Relaxed crystal structures

NaSrYWO6 (F-43m), relaxed in r2SCAN:
{"group": "F-43m", "cell": {"a": 8.234}, "sites": [["Na", "4a", 0, 0, 0], ["Sr", "4b", 0.5, 0.5, 0.5], ["Y", "4c", 0.25, 0.25, 0.25], ["W", "4d", 0.75, 0.75, 0.75], ["O", "24g", 0.5177, 0.25, 0.25]]}

Sr2YSbO6 (R-3), relaxed in r2SCAN:
{"group": "R-3", "cell": {"a": 5.874, "c": 14.154}, "sites": [["Sb", "3a", 0, 0, 0], ["Y", "3b", 0, 0, 0.5], ["Sr", "6c", 0, 0, 0.2459], ["O", "18f", 0.2241, 0.31, 0.0805]]}

SrSnO3 (Imma), relaxed in r2SCAN:
{"group": "Imma", "cell": {"a": 5.718, "b": 8.05, "c": 5.763}, "sites": [["Sn", "4a", 0, 0, 0], ["Sr", "4e", 0, 0.25, 0.5073], ["O", "4e", 0, 0.25, 0.0732], ["O", "8g", 0.25, 0.9598, 0.25]]}

SrSb2O6 (P-31m), relaxed in r2SCAN:
{"group": "P-31m", "cell": {"a": 5.291, "c": 5.397}, "sites": [["Sr", "1a", 0, 0, 0], ["Sb", "2d", "1/3", "2/3", 0.5], ["O", "6k", 0.3771, 0, 0.295]]}

SrCaGaSbO6 (R3), relaxed in r2SCAN:
{"group": "R3", "cell": {"a": 5.537, "c": 13.412}, "sites": [["Sb", "3a", 0, 0, 0], ["Ga", "3a", 0, 0, 0.4999], ["Sr", "3a", 0, 0, 0.2502], ["Ca", "3a", 0, 0, 0.7496], ["O", "9b", 0.2364, 0.332, 0.0834], ["O", "9b", 0.7814, 0.6674, 0.9163]]}

SrGa2O4 (Cmcm), relaxed in r2SCAN:
{"group": "Cmcm", "cell": {"a": 3.103, "b": 10.043, "c": 10.005}, "sites": [["Sr", "4c", 0, 0.3947, 0.25], ["Ga", "8f", 0, 0.1412, 0.0704], ["O", "4c", 0, 0.0789, 0.25], ["O", "4b", 0, 0.5, 0], ["O", "8f", 0, 0.233, 0.6011]]}

Sr2SnSiO6 (Fm-3m), relaxed in r2SCAN:
{"group": "Fm-3m", "cell": {"a": 7.696}, "sites": [["Si", "4a", 0, 0, 0], ["Sn", "4b", 0.5, 0.5, 0.5], ["Sr", "8c", 0.25, 0.25, 0.25], ["O", "24e", 0.2347, 0, 0]]}

SrCdSn2O6 (R3), relaxed in r2SCAN:
{"group": "R3", "cell": {"a": 5.545, "c": 15.563}, "sites": [["Sr", "3a", 0, 0, 0.36], ["Cd", "3a", 0, 0, 0.6275], ["Sn", "3a", 0, 0, 0.1481], ["Sn", "3a", 0, 0, 0.8358], ["O", "9b", 0.3166, 0.0247, 0.2319], ["O", "9b", 0.6843, 0.9365, 0.7491]]}

SrCdGe2O6 (R3), relaxed in r2SCAN:
{"group": "R3", "cell": {"a": 5.183, "c": 15.497}, "sites": [["Sr", "3a", 0, 0, 0.357], ["Cd", "3a", 0, 0, 0.6195], ["Ge", "3a", 0, 0, 0.1477], ["Ge", "3a", 0, 0, 0.8265], ["O", "9b", 0.326, 0.0442, 0.2237], ["O", "9b", 0.6758, 0.9174, 0.7505]]}

SrZnSn2O6 (R3), relaxed in r2SCAN:
{"group": "R3", "cell": {"a": 5.481, "c": 14.796}, "sites": [["Sr", "3a", 0, 0, 0.36], ["Zn", "3a", 0, 0, 0.6215], ["Sn", "3a", 0, 0, 0.1398], ["Sn", "3a", 0, 0, 0.8318], ["O", "9b", 0.3139, -0.0047, 0.2259], ["O", "9b", 0.6877, 0.9237, 0.7371]]}

Sr2MgTeO6 (I4/m), relaxed in r2SCAN:
{"group": "I4/m", "cell": {"a": 5.581, "c": 7.987}, "sites": [["Mg", "2a", 0, 0, 0], ["Te", "2b", 0, 0, 0.5], ["Sr", "4d", 0, 0.5, 0.25], ["O", "4e", 0, 0, 0.2595], ["O", "8h", 0.226, 0.2926, 0]]}

SrMgSn2O6 (R3), relaxed in r2SCAN:
{"group": "R3", "cell": {"a": 5.478, "c": 14.668}, "sites": [["Sr", "3a", 0, 0, 0.36], ["Mg", "3a", 0, 0, 0.6249], ["Sn", "3a", 0, 0, 0.1366], ["Sn", "3a", 0, 0, 0.8308], ["O", "9b", 0.3123, -0.0074, 0.2225], ["O", "9b", 0.6891, 0.9209, 0.7324]]}
